Relaxed surfaces of TlO2H (Cmc21)

Miller indices refer to the conventional cell with roughly a = 3.5 Å, b = 13.5 Å, c = 4.2 Å. A slab's termination, or an adsorbate's site, needn't be the most stable one. Unless it was free, the lattice is the bulk crystal's, which may come from another functional.

A (061) slab (12 H, 24 O and 12 Tl atoms), relaxed in r2SCAN+rVV10 with the first 24 atoms held:
48
Lattice="3.4562 0 0 -1.7281 14.6127 0 0 0 28.5565" pbc="T T F"
O 0 12.948 11.567
H 0 11.956 11.693
O 0 10.334 11.929
Tl 0 2.825 12.153
O 0 5.018 12.647
O 1.728 7.422 12.71
H 0 13.748 12.998
Tl 1.728 9.613 13.203
O 1.728 2.252 13.5
H 1.728 1.261 13.625
O 0 14.251 13.862
Tl 0 6.743 14.085
O 0 8.936 14.579
O 1.728 11.34 14.643
H 1.728 3.052 14.931
Tl 1.728 13.531 15.136
O 1.728 6.17 15.432
H 1.728 5.178 15.558
O 1.728 3.556 15.794
Tl 0 10.66 16.018
O 0 12.853 16.512
O 0 0.644 16.576
H 1.728 6.97 16.864
Tl 0 2.835 17.069
H 0 1.674 7.232
O 0 2.303 7.965
O 0 14.093 8.95
H 0 5.874 9.161
Tl 1.728 1.777 9.337
O 0 6.403 9.97
Tl 1.728 13.621 10.212
O 0 1.151 10.717
O 1.728 3.513 10.742
H 0 9.817 11.11
Tl 1.728 5.701 11.273
O 1.728 10.14 17.327
H 1.728 9.156 17.457
O 1.728 7.499 17.714
Tl 0 14.588 17.971
O 1.728 2.146 18.448
O 0 4.532 18.465
Tl 0 6.683 18.99
H 1.728 12.9 19.211
O 1.728 13.867 19.238
Tl 1.728 3.925 19.887
O 1.728 6.18 20.233
H 0 2.272 21.162
O 0 3.239 21.153
